Relaxed surfaces of MgF5Cs3 (P4/mmm)

Miller indices refer to the conventional cell with roughly a = 4.2 Å, c = 10.3 Å. A slab's termination, or an adsorbate's site, needn't be the most stable one. Unless it was free, the lattice is the bulk crystal's, which may come from another functional.

A (001) slab (6 Cs, 10 F and 2 Mg atoms), relaxed in r2SCAN with the first 8 atoms held:
18
Lattice="4.2017 0 0 0 4.2017 0 0 0 34.1289" pbc="T T F"
Mg 0 0 13.382
F 2.101 0 13.382
F 0 2.101 13.382
F 0 0 15.36
Cs 2.101 2.101 15.555
Cs 0 0 18.574
F 2.101 2.101 18.574
Cs 2.101 2.101 21.592
Cs 0 0 8.235
F 2.101 2.101 8.198
Cs 2.101 2.101 11.208
F 0 0 11.403
F 0 0 21.783
Mg 0 0 23.761
F 2.101 0 23.768
F 0 2.101 23.768
F 0 0 25.717
Cs 2.101 2.101 25.966

A (110) slab (12 Cs, 20 F and 4 Mg atoms), relaxed in r2SCAN:
36
Lattice="5.9421 0 0 0 10.3836 0 0 0 28.2642" pbc="T T F"
F 4.373 0 8.465
Cs 5.893 2.175 9.494
Cs 5.893 8.209 9.494
Cs 2.908 5.192 9.604
F 2.865 1.943 9.741
F 2.865 8.441 9.741
F 5.858 5.192 9.806
Mg 3.138 0 9.914
F 1.493 0 11.12
F 4.51 0 11.3
F 2.968 5.192 12.534
F 0.05 1.989 12.598
F 0.05 8.394 12.598
Mg 0.073 0 12.652
Cs 3.006 2.216 12.684
Cs 0.002 5.192 12.655
Cs 3.006 8.167 12.684
F 1.555 0 14.094
F 4.526 0 14.17
Mg 3.044 0 15.612
Cs 0.035 2.216 15.581
Cs 2.973 5.192 15.61
Cs 0.035 8.167 15.581
F 3.021 1.989 15.667
F 5.939 5.192 15.73
F 3.021 8.394 15.667
F 1.539 0 16.964
F 4.464 0 17.144
Mg 0.167 0 18.351
F 5.836 1.943 18.523
F 2.887 5.192 18.459
F 5.836 8.441 18.523
Cs 5.879 5.192 18.66
Cs 2.922 2.175 18.771
Cs 2.922 8.209 18.771
F 1.402 0 19.8

A (211) slab (36 Cs, 60 F and 12 Mg atoms), relaxed in r2SCAN:
108
Lattice="11.2015 0 0 -4.8972 17.7015 0 0 0 27.4742" pbc="T T F"
Cs 5.807 1.736 8.156
F 0.857 2.072 8.301
F 5.563 11.455 8.264
Cs 0.437 6.912 8.531
Cs 3.628 15.746 8.514
F 3.417 2.862 8.868
F 0.909 16.781 9.096
F 8.914 7.669 9.33
F 3.079 7.882 9.265
F 2.891 12.989 9.314
F 6.159 16.601 9.287
Mg 1.618 3.433 9.387
Cs 5.899 8.759 9.396
Cs -2.412 17.666 9.372
F -0.169 4.299 9.51
Mg 4.666 12.411 9.52
Cs 7.982 5.177 9.999
Cs -0.193 14.079 9.999
F 2.35 5.157 10.092
Cs 10.051 1.456 10.243
F 5.483 13.985 10.153
Cs 1.867 10.245 10.403
F 7.138 2.33 10.586
F 5.032 6.228 10.653
F -3.053 15.044 10.674
Mg 3.168 6.858 10.938
F 4.65 11.267 11.028
Mg 6.296 15.701 11.012
F 1.561 2.449 11.09
F -0.712 11.477 11.22
F 1.27 7.512 11.317
F 4.371 16.317 11.332
Cs 4.423 3.493 11.51
Cs 7.621 12.26 11.46
F 3.921 8.587 11.906
Cs -1.657 8.654 11.862
F -4.142 17.433 11.91
Cs 1.486 17.437 11.853
F 6.538 9.647 12.346
F 3.4 0.775 12.391
Cs 0.326 4.921 12.359
Cs 3.429 13.746 12.431
F 8.716 5.821 12.727
F 0.683 14.72 12.738
Mg 1.569 1.43 12.835
F 3.144 5.858 12.828
Mg 4.709 10.244 12.828
F 6.278 14.695 12.826
F 2.858 10.932 13.137
F -0.282 2.092 13.184
Cs 5.977 6.878 13.334
Cs -2.083 15.711 13.343
Cs 7.973 3.093 13.565
F 5.507 11.996 13.695
F 2.374 3.15 13.779
Cs -0.092 12.053 13.909
Cs 1.903 8.267 14.14
Cs 5.066 17.136 14.131
F 5.023 4.213 14.337
F -3.039 13.053 14.29
F 1.602 0.45 14.648
Mg 3.172 4.901 14.646
F 4.736 9.288 14.646
Mg 6.311 13.715 14.639
F 7.198 0.426 14.736
F -0.835 9.324 14.747
Cs 4.451 1.399 15.043
F 1.342 5.499 15.128
Cs 7.554 10.225 15.115
F 4.48 14.37 15.083
Cs -1.664 6.491 15.612
F 3.959 6.558 15.568
F -4.076 15.414 15.564
Cs 1.497 15.41 15.622
Cs 0.26 2.886 16.014
Cs 3.457 11.653 15.964
F -1.388 16.53 16.142
F 6.61 7.634 16.157
F 8.592 3.669 16.254
F 3.23 3.879 16.446
F 6.319 12.696 16.384
Mg 4.712 8.288 16.536
Mg -3.313 17.146 16.462
F 10.934 0.101 16.8
F 2.849 8.918 16.821
F 0.742 12.815 16.889
Cs 6.013 4.9 17.071
Cs -2.171 13.689 17.231
F 2.397 1.161 17.322
F 5.53 9.989 17.382
Cs 8.073 1.066 17.476
Cs -0.101 9.968 17.475
Mg 3.215 2.734 17.954
F 8.049 10.846 17.964
Cs 1.981 6.386 18.078
F -1.033 7.477 18.145
Mg 6.262 11.713 18.087
Cs 5.395 15.181 18.102
F 4.99 2.156 18.16
F 4.801 7.263 18.209
F -3.176 16.246 18.187
F 2.075 16.066 18.378
F 4.463 12.284 18.606
Cs 7.443 8.234 18.943
Cs -0.645 17.101 18.96
F 2.317 3.69 19.21
F 7.023 13.073 19.173
Cs 2.074 13.409 19.318

A (310) slab (24 Cs, 40 F and 8 Mg atoms), relaxed in r2SCAN with the first 20 atoms held:
72
Lattice="10.3836 0 0 0 13.287 0 0 0 27.0096" pbc="T T F"
F 0 1.993 12.176
F 0 8.637 12.176
Cs 2.174 0 12.84
F 5.192 0 12.84
Cs 8.21 0 12.84
Mg 0 6.643 12.84
F 1.978 6.643 12.84
Cs 5.192 6.643 12.84
F 8.406 6.643 12.84
F 0 4.65 13.505
F 0 11.294 13.505
Mg 0 2.657 14.169
F 1.978 2.657 14.169
Cs 5.192 2.657 14.169
F 8.406 2.657 14.169
Cs 2.174 9.301 14.169
F 5.192 9.301 14.169
Cs 8.21 9.301 14.169
F 0 0.664 14.833
F 0 7.308 14.833
F 0 0.528 8.394
F 1.707 5.577 8.616
F 8.677 5.577 8.616
Cs 5.192 5.48 8.71
Cs 2.141 12.074 8.771
Cs 8.243 12.074 8.771
F 5.192 12.097 9.098
Mg 0 5.071 9.169
F 0 10.032 9.627
F 0 3.27 9.659
Cs 2.145 8.068 10.113
Cs 8.238 8.068 10.113
Mg 0 1.3 10.167
Cs 5.192 1.309 10.199
F 5.192 7.777 10.229
F 2.025 1.295 10.255
F 8.358 1.295 10.255
F 0 5.992 10.885
F 0 12.612 10.923
F 5.192 4.156 11.223
Cs 2.226 3.912 11.532
Cs 8.158 3.912 11.532
F 2.007 10.625 11.507
Cs 5.192 10.595 11.451
F 8.377 10.625 11.507
Mg 0 10.671 11.51
Cs 2.227 5.341 15.519
Cs 8.157 5.341 15.519
F 1.999 11.92 15.536
F 8.384 11.92 15.536
Mg 0 11.957 15.49
Cs 5.192 12.12 15.521
F 5.192 5.273 15.615
F 0 3.373 16.07
F 0 9.899 16.21
Mg 0 7.883 16.675
F 5.192 1.553 16.752
Cs 5.192 7.989 16.804
F 1.896 8.111 17.021
F 8.487 8.111 17.021
Cs 2.034 1.362 17.079
Cs 8.35 1.362 17.079
F 0 6.051 17.413
F 0 12.436 17.405
Mg 0 4.107 17.947
F 5.192 10.533 17.881
F 1.979 4.166 18.073
F 8.404 4.166 18.073
Cs 5.192 3.915 18.215
Cs 2.252 10.712 18.152
Cs 8.131 10.712 18.152
F 0 2.397 18.786

A (211) slab (18 Cs, 30 F and 6 Mg atoms), relaxed in r2SCAN with the first 21 atoms held:
54
Lattice="9.3953 0 0 -3.7581 10.5522 0 0 0 27.0871" pbc="T T F"
Cs 4.698 2.975 11.501
F 0 0.837 11.888
Cs -1.879 6.113 11.888
Cs 0.94 9.25 12.275
F 7.516 2.95 12.46
F 2.819 1.004 12.813
Mg 7.516 1.004 12.813
F 0.94 6.28 12.813
F 3.758 9.61 13.165
Cs 0.94 3.31 13.35
F 5.637 1.171 13.737
Cs 3.758 6.447 13.737
Cs -2.819 9.585 14.124
F 3.758 3.285 14.309
Mg 3.758 1.338 14.662
F 8.456 1.338 14.662
F 6.577 6.615 14.662
F 0 9.944 15.014
Cs 6.577 3.645 15.199
F 1.879 1.506 15.586
Cs 0 6.782 15.586
Cs 5.782 4.937 8.205
F 7.196 0.125 8.261
Cs -0.996 8.752 8.504
F 5.569 2.269 8.809
F -1.094 5.767 9.106
F 1.081 0.284 9.254
Mg 5.66 0.391 9.337
Cs -0.783 2.384 9.354
F 1.657 8.965 9.434
Cs 1.737 5.728 10.046
F 3.803 0.504 10.088
Cs 4.688 8.989 10.239
F 4.662 5.935 10.613
F 1.869 2.679 10.666
Mg 1.92 0.699 10.966
F 6.597 0.672 11.044
F -1.836 9.228 11.303
Cs 2.828 9.794 15.98
F -0.055 3.631 16.195
F 2.879 6.803 16.346
Mg 0.023 1.622 16.513
F 4.673 1.668 16.467
F 5.625 10.212 16.818
Cs 2.757 3.958 17.118
F 7.525 1.792 17.388
Cs 5.532 7.21 17.491
Mg 5.756 1.969 18.015
F -1.195 6.973 18.134
Cs -1.075 10.186 18.057
F 0.913 2.037 18.214
F 5.632 3.816 18.276
Cs -0.863 4.253 18.977
F 5.156 0.686 19.151

A (210) slab (18 Cs, 30 F and 6 Mg atoms), relaxed in r2SCAN with the first 18 atoms held:
54
Lattice="9.3953 0 0 0 10.3836 0 0 0 26.7148" pbc="T T F"
F 7.516 0 11.948
Cs 2.819 2.174 11.948
F 2.819 5.192 11.948
Cs 2.819 8.21 11.948
F 0.94 0 12.888
Mg 5.637 0 12.888
F 5.637 1.978 12.888
Cs 5.637 5.192 12.888
F 5.637 8.406 12.888
F 3.758 0 13.827
Cs 8.456 2.174 13.827
F 8.456 5.192 13.827
Cs 8.456 8.21 13.827
Mg 1.879 0 14.767
F 6.577 0 14.767
F 1.879 1.978 14.767
Cs 1.879 5.192 14.767
F 1.879 8.406 14.767
Cs 0.855 2.276 8.209
Cs 0.855 8.107 8.209
F 5.331 0 8.272
F 1.084 5.192 8.42
F 3.537 1.938 9.071
Cs 3.81 5.192 9.133
F 3.537 8.446 9.071
F 8.634 0 9.197
Mg 3.776 0 9.341
Cs 6.567 2.071 9.862
Cs 6.567 8.313 9.862
F 1.885 0 10.039
F 6.474 5.192 10.21
Mg 0.004 0 11.024
F 0.012 2.004 10.962
Cs 9.296 5.192 11.015
F 0.012 8.379 10.962
F 4.698 0 11.075
F 0.034 0 15.656
Cs 4.736 2.233 15.701
Cs 4.736 8.15 15.701
F 4.659 5.192 16.059
F 7.514 2.034 16.546
F 7.514 8.349 16.546
F 2.807 0 16.604
Mg 7.517 0 16.648
Cs 7.592 5.192 16.659
F 5.65 0 17.427
F 0.995 5.192 17.516
Cs 0.787 2.117 17.735
Cs 0.787 8.267 17.735
Mg 3.937 0 18.182
F 8.493 0 18.309
Cs 3.516 5.192 18.682
F 3.542 1.719 18.787
F 3.542 8.665 18.787
